Relaxed point defects in Ca5Pt2As (I4/mcm)

Each is one defect in a periodic cell, named by the atoms that it adds and removes. Nearby atoms may have rearranged, and its site needn't be the most stable one. Unless it was free, the lattice is the bulk crystal's, which may come from another functional.

One interstitial H atom (As2Ca10HPt4), relaxed in r2SCAN with the lattice free:
17
Lattice="-7.6245 0 0 -7.6245 -7.6245 0 19.0612 19.0611 7.078" pbc="T T T"
Pt -10.478 -6.675 0.057
Pt -6.665 -4.775 0.122
Ca -11.434 -3.819 0.089
Pt -8.578 -2.863 0.122
Pt -4.765 -0.963 0.057
Ca -7.621 -0.007 0.089
Ca -2.544 -1.272 2.094
Ca -5.074 1.258 2.094
Ca -1.305 2.498 2.078
Ca 1.311 5.113 2.078
As -3.809 3.805 3.628
As 0.003 7.618 3.628
H 3.815 7.618 3.628
Ca 2.55 6.353 5.163
Ca 5.08 8.882 5.163
Ca 8.935 10.122 5.179
Ca 6.32 12.738 5.179
